Relaxed structures from a DFT study of these cases:
- RuO4 adsorbed on a full inhibitor layer of (dimethylamino)dimethyl(octyl)silane (bound by SiMe2(nOct)(NMe2) + H* → SiC10H23* + C2H7N; 0.7 per nm²) on methylated amorphous SiO2 (a model of SiOCH), with 2.8 Si-CH3 and 1.4 OH per nm²
- the reaction [C10H22Si]H* + RuO4 → [C10H22Si]ORuO2(OH)* at a full inhibitor layer of (dimethylamino)dimethyl(octyl)silane (bound by SiMe2(nOct)(NMe2) + H* → SiC10H23* + C2H7N; 0.7 per nm²) on methylated amorphous SiO2 (a model of SiOCH), with 2.8 Si-CH3 and 1.4 OH per nm²
- the reaction C-H* + RuO4 → C-(RuO4·H)* at a full inhibitor layer of (dimethylamino)dimethyl(octyl)silane (bound by SiMe2(nOct)(NMe2) + H* → SiC10H23* + C2H7N; 0.7 per nm²) on methylated amorphous SiO2 (a model of SiOCH), with 2.8 Si-CH3 and 1.4 OH per nm²

They can include metastable forms and reference structures, such as a clean host or a free molecule. Learned potentials proposed many of the starting structures, and made any amorphous part.

A slab (C14H42O60RuSi30), relaxed in r2SCAN+rVV10 with the first 34 atoms held:
147
Lattice="12.0481 0 0 -0.1842 12.0409 0 0 0 27.5" pbc="T T F"
H 6.495 8.504 6
H 1.397 2.37 6.221
H 5.891 4.253 6.189
H 11.44 11.547 6.235
O 0.269 11.591 6.618
O 0.771 2.226 6.933
O 8.161 3.645 7.092
H 10.633 4.226 7.212
Si 6.606 3.958 7.436
Si 6.571 8.685 7.449
Si 0.771 0.764 7.654
O 7.192 10.182 7.743
H 2.94 4.14 7.884
Si 9.444 3.98 8.027
O 5.941 2.668 8.148
O 7.549 7.546 8.092
O 5.076 8.57 8.086
O 2.237 0.405 8.21
O 6.488 5.182 8.481
O 9.145 0.083 8.704
O 11.695 0.874 8.784
O 9.067 5.368 8.81
O 3.884 10.753 8.875
O 9.703 2.679 8.951
Si 7.654 6.183 8.968
Si 7.948 10.878 9
Si 3.326 0.06 9.347
Si 10.2 1.178 9.301
Si 4.285 9.267 9.312
O 8.806 9.659 9.647
O 2.968 8.441 9.835
O 6.863 11.426 10.101
O 5.329 9.28 10.562
O 2.308 11.819 10.685
Si 3.021 4.296 9.332
O 3.015 5.891 9.472
O 4.475 1.164 9.664
Si 5.374 2.513 9.675
O 4.39 3.745 9.992
O 1.807 3.596 10.152
O 7.284 6.477 10.505
Si 2.849 7.024 10.581
O 6.541 2.626 10.821
O 10.333 1.084 10.903
Si 9.197 9.473 11.212
O 1.406 6.783 11.293
O 11.734 3.26 11.549
O 10.678 10.016 11.472
O 4.129 7.038 11.591
Si 1.305 3.309 11.666
O 9.009 7.958 11.717
Si 7.095 11.466 11.718
Si 10.48 2.32 11.938
O 9.056 3.149 11.878
Si 7.654 7.094 11.942
Si 4.964 8.408 11.92
Si 7.591 2.408 12.047
Si 2.007 0.293 12.133
O 7.945 0.843 12.059
O 8.173 10.344 12.097
O 1.969 1.925 12.216
O 0.32 11.819 12.325
O 6.403 7.978 12.519
O 1.703 4.565 12.647
Si 1.173 6.107 12.756
Si 11.434 10.597 12.774
O 5.873 11.276 12.759
O 3.974 9.26 12.866
O 7.943 5.938 13.004
O 0.275 9.335 13.262
O 2.742 11.628 13.263
O 10.79 1.797 13.42
O 11.714 6.084 13.375
O 7.108 2.75 13.558
H 9.245 3.949 13.688
O 1.93 7.168 13.74
O 10.412 11.22 13.878
Si 3.362 10.295 13.956
Si 1.144 8.484 14.326
Si 5.979 11.247 14.428
Si 10.364 0.68 14.515
Si 8.476 5.796 14.539
O 9.248 4.352 14.568
H 7.054 9.099 14.703
O 8.811 0.986 14.841
O 9.644 6.926 14.819
H 8.279 10.361 14.755
Si 7.423 1.851 14.926
Si 11.211 6.54 14.879
O 2.264 9.505 14.866
O 6.258 0.725 14.96
O 4.533 10.726 14.954
C 7.268 10.107 15.064
H 2.924 4.095 15.44
H 6.25 5.383 15.437
O 0.047 7.857 15.36
H 3.96 6.358 15.622
C 7.092 6.019 15.717
H 6.754 7.058 15.691
O 11.288 0.834 15.807
H 11.54 4.242 15.77
C 11.491 5.243 16.213
H 7.224 10.092 16.157
H 2.378 6.357 16.349
C 3.335 4.44 16.393
C 7.351 2.78 16.504
H 4.33 4 16.499
C 3.391 5.959 16.47
H 6.428 3.349 16.604
H 8.199 3.449 16.633
H 7.38 5.798 16.744
H 0.378 5.399 16.764
H 0.639 10.164 16.897
H 4.431 8.451 16.995
O 10.361 5.196 17.103
H 1.714 0.509 17.214
H 2.718 4.028 17.196
H 1.943 8.202 17.177
H 7.365 2.038 17.308
H 3.067 10.503 17.255
H 11.834 7.442 17.377
H 10.002 10.466 17.391
Si 11.34 0.624 17.461
H 8.849 11.785 17.634
H 5.026 6.129 17.849
C 3.992 6.483 17.77
C 1.007 0.026 17.902
H 10.095 2.731 17.898
C 3.958 8.009 17.883
C 1.002 10.549 17.858
C 9.843 11.418 17.905
C 2.543 8.559 18.02
C 2.441 10.079 18.048
H 11.831 2.968 18.072
C 11.013 2.269 18.263
O 11.458 7.49 18.272
O 8.646 7.051 18.492
H 3.453 6.046 18.621
Ru 10.111 6.24 18.64
H 0.366 10.078 18.616
H 4.558 8.327 18.742
H 1.264 0.401 18.901
H 2.071 8.14 18.917
H 2.835 10.466 18.995
H 9.838 11.211 18.978
H 10.928 2.162 19.347
O 10.603 5.278 19.922

A slab (C14H42O60RuSi30), relaxed in r2SCAN+rVV10 with the first 34 atoms held:
147
Lattice="12.0481 0 0 -0.1842 12.0409 0 0 0 27.5" pbc="T T F"
H 6.495 8.504 6
H 1.397 2.37 6.221
H 5.891 4.253 6.189
H 11.44 11.547 6.235
O 0.269 11.591 6.618
O 0.771 2.226 6.933
O 8.161 3.645 7.092
H 10.633 4.226 7.212
Si 6.606 3.958 7.436
Si 6.571 8.685 7.449
Si 0.771 0.764 7.654
O 7.192 10.182 7.743
H 2.94 4.14 7.884
Si 9.444 3.98 8.027
O 5.941 2.668 8.148
O 7.549 7.546 8.092
O 5.076 8.57 8.086
O 2.237 0.405 8.21
O 6.488 5.182 8.481
O 9.145 0.083 8.704
O 11.695 0.874 8.784
O 9.067 5.368 8.81
O 3.884 10.753 8.875
O 9.703 2.679 8.951
Si 7.654 6.183 8.968
Si 7.948 10.878 9
Si 3.326 0.06 9.347
Si 10.2 1.178 9.301
Si 4.285 9.267 9.312
O 8.806 9.659 9.647
O 2.968 8.441 9.835
O 6.863 11.426 10.101
O 5.329 9.28 10.562
O 2.308 11.819 10.685
Si 3.021 4.296 9.326
O 3.029 5.891 9.46
O 4.475 1.162 9.662
Si 5.369 2.512 9.672
O 4.385 3.742 9.993
O 1.801 3.594 10.133
O 7.309 6.461 10.518
Si 2.845 7.02 10.569
O 6.533 2.626 10.818
O 10.322 1.086 10.903
O 1.387 6.777 11.245
Si 9.194 9.484 11.215
O 11.725 3.261 11.525
O 10.668 10.043 11.483
Si 1.296 3.312 11.647
O 4.122 7.034 11.585
O 9.017 7.97 11.722
Si 7.087 11.47 11.718
Si 10.466 2.337 11.92
O 9.04 3.159 11.866
Si 4.965 8.399 11.915
Si 7.579 2.413 12.044
Si 7.673 7.091 11.955
Si 2.004 0.3 12.129
O 7.935 0.848 12.063
O 8.165 10.349 12.101
O 1.968 1.933 12.204
O 0.311 11.842 12.328
O 6.403 7.96 12.516
O 1.686 4.576 12.614
Si 1.146 6.117 12.714
Si 11.428 10.62 12.783
O 5.862 11.28 12.755
O 3.983 9.259 12.861
O 7.997 5.97 13.047
O 0.264 9.366 13.283
O 2.73 11.62 13.259
O 10.766 1.829 13.41
O 11.701 6.108 13.351
O 7.092 2.761 13.553
H 9.222 3.898 13.722
O 1.927 7.187 13.669
Si 3.361 10.289 13.948
O 10.418 11.251 13.903
Si 1.139 8.472 14.309
Si 5.96 11.261 14.425
Si 10.338 0.719 14.503
H 3.412 4.359 14.461
O 9.201 4.286 14.607
Si 8.523 5.775 14.578
H 7.04 9.12 14.72
O 8.786 0.998 14.838
H 8.264 10.385 14.757
O 6.228 0.743 14.941
Si 7.394 1.865 14.923
Si 11.314 6.467 14.931
O 9.73 6.821 14.946
O 2.271 9.483 14.854
O 4.522 10.726 14.955
C 7.255 10.131 15.07
H 4.275 6.454 15.433
O 0.09 7.838 15.367
C 3.611 4.406 15.533
H 6.305 5.403 15.528
H 4.578 3.926 15.709
H 6.833 7.071 15.749
O 11.25 0.93 15.805
H 11.355 4.174 15.817
C 7.161 6.029 15.775
H 2.608 6.267 15.873
H 2.864 3.795 16.044
C 3.599 5.841 16.041
H 0.853 5 16.073
C 11.817 5.125 16.082
H 0.972 11.015 16.119
H 7.206 10.135 16.162
C 7.319 2.746 16.529
H 6.428 3.365 16.635
H 8.201 3.356 16.711
H 7.474 5.807 16.797
O 2.309 0.297 16.995
H 11.529 5.38 17.106
H 10.026 10.338 17.066
C 1.015 11.43 17.137
H 1.993 7.767 17.19
H 4.589 8.036 17.229
H 3.159 9.96 17.168
Si 11.597 0.332 17.302
H 7.257 1.967 17.295
C 3.969 5.997 17.511
H 4.952 5.546 17.684
H 0.498 9.466 17.685
C 10.074 11.169 17.776
H 9.1 11.666 17.772
C 3.99 7.463 17.949
C 2.599 8.088 18.042
O 4.976 0.385 18.056
H 0.449 2.481 18.098
H 3.265 5.429 18.13
C 2.622 9.613 18.053
C 1.206 10.215 18.058
Ru 3.463 1.096 18.232
O 3.137 2.747 18.246
C 11.75 1.771 18.461
H 10.793 2.294 18.529
H 10.229 10.749 18.771
H 4.496 7.558 18.916
H 2.085 7.708 18.934
H 3.194 9.972 18.914
H 0.866 10.402 19.088
H -0.009 1.473 19.471
H 1.747 11.836 19.526
O 2.655 0.388 19.77

A slab (C14H42O60RuSi30), relaxed in r2SCAN+rVV10 with the first 34 atoms held:
147
Lattice="12.0481 0 0 -0.1842 12.0409 0 0 0 27.5" pbc="T T F"
H 6.495 8.504 6
H 1.397 2.37 6.221
H 5.891 4.253 6.189
H 11.44 11.547 6.235
O 0.269 11.591 6.618
O 0.771 2.226 6.933
O 8.161 3.645 7.092
H 10.633 4.226 7.212
Si 6.606 3.958 7.436
Si 6.571 8.685 7.449
Si 0.771 0.764 7.654
O 7.192 10.182 7.743
H 2.94 4.14 7.884
Si 9.444 3.98 8.027
O 5.941 2.668 8.148
O 7.549 7.546 8.092
O 5.076 8.57 8.086
O 2.237 0.405 8.21
O 6.488 5.182 8.481
O 9.145 0.083 8.704
O 11.695 0.874 8.784
O 9.067 5.368 8.81
O 3.884 10.753 8.875
O 9.703 2.679 8.951
Si 7.654 6.183 8.968
Si 7.948 10.878 9
Si 3.326 0.06 9.347
Si 10.2 1.178 9.301
Si 4.285 9.267 9.312
O 8.806 9.659 9.647
O 2.968 8.441 9.835
O 6.863 11.426 10.101
O 5.329 9.28 10.562
O 2.308 11.819 10.685
Si 3.019 4.297 9.327
O 3.021 5.892 9.461
O 4.474 1.163 9.662
Si 5.368 2.514 9.671
O 4.385 3.744 9.991
O 1.802 3.593 10.137
O 7.308 6.462 10.518
Si 2.846 7.021 10.572
O 6.533 2.627 10.817
O 10.324 1.089 10.903
Si 9.195 9.484 11.215
O 1.393 6.78 11.26
O 11.726 3.266 11.527
O 10.669 10.041 11.487
O 4.126 7.032 11.583
Si 1.297 3.313 11.652
O 9.017 7.97 11.72
Si 7.088 11.471 11.717
Si 10.466 2.341 11.92
O 9.038 3.16 11.866
Si 4.967 8.397 11.915
Si 7.578 2.413 12.044
Si 7.674 7.091 11.954
Si 2.003 0.297 12.13
O 7.936 0.848 12.06
O 8.166 10.349 12.101
O 1.964 1.93 12.206
O 0.314 11.835 12.331
O 6.405 7.961 12.516
O 1.693 4.574 12.622
Si 1.154 6.116 12.728
Si 11.428 10.615 12.789
O 5.861 11.281 12.753
O 3.981 9.254 12.862
O 8.002 5.969 13.042
O 0.257 9.357 13.293
O 2.732 11.619 13.259
O 10.766 1.83 13.408
O 11.707 6.108 13.361
O 7.084 2.757 13.551
H 9.22 3.898 13.722
O 1.932 7.183 13.69
Si 3.359 10.285 13.946
O 10.418 11.252 13.905
Si 1.138 8.47 14.323
Si 5.96 11.257 14.421
Si 10.335 0.722 14.5
O 9.191 4.283 14.608
Si 8.522 5.775 14.576
H 7.05 9.116 14.698
O 8.782 0.996 14.831
H 3.194 4.263 14.756
H 8.266 10.386 14.771
O 6.229 0.735 14.946
Si 7.391 1.863 14.923
Si 11.314 6.463 14.941
O 9.73 6.817 14.947
O 2.267 9.491 14.861
O 4.522 10.721 14.95
C 7.253 10.123 15.064
O 0.09 7.834 15.381
H 6.287 5.428 15.497
H 4.202 6.43 15.45
H 6.842 7.083 15.75
O 11.242 0.943 15.804
H 11.344 4.168 15.818
C 3.535 4.405 15.783
C 7.152 6.036 15.763
H 4.522 3.94 15.865
H 2.577 6.301 16.05
H 0.847 4.983 16.071
C 11.812 5.114 16.087
H 1.154 11.28 16.146
C 3.577 5.878 16.163
H 7.188 10.11 16.155
H 2.868 3.846 16.443
C 7.317 2.749 16.526
H 6.451 3.403 16.611
H 8.218 3.327 16.721
H 7.45 5.792 16.783
H 10.197 10.21 16.896
H 11.53 5.366 17.112
H 4.64 8.167 17.1
H 3.227 10.11 17.132
C 1.067 11.593 17.199
Si 11.552 0.318 17.299
O 2.286 0.551 17.254
H 7.211 1.98 17.296
H 2.077 7.885 17.275
H 0.627 9.568 17.525
C 4.076 6.146 17.58
C 10.127 11.013 17.635
H 9.114 11.422 17.587
H 5.075 5.713 17.696
C 4.118 7.64 17.909
C 2.708 9.773 18.032
C 1.271 10.309 18.012
C 2.728 8.249 18.076
H 0.111 2.509 18.251
H 3.434 5.621 18.298
C 11.474 1.705 18.525
H 10.461 2.115 18.549
O 4.799 0.79 18.601
H 10.257 10.568 18.624
Ru 3.214 1.347 18.669
O 2.727 2.956 18.755
H 4.704 7.812 18.818
H 3.265 10.187 18.878
H 2.281 7.889 19.011
H 0.866 10.371 19.034
H 11.727 1.386 19.539
H 1.504 11.847 19.674
O 2.319 0.438 20.045
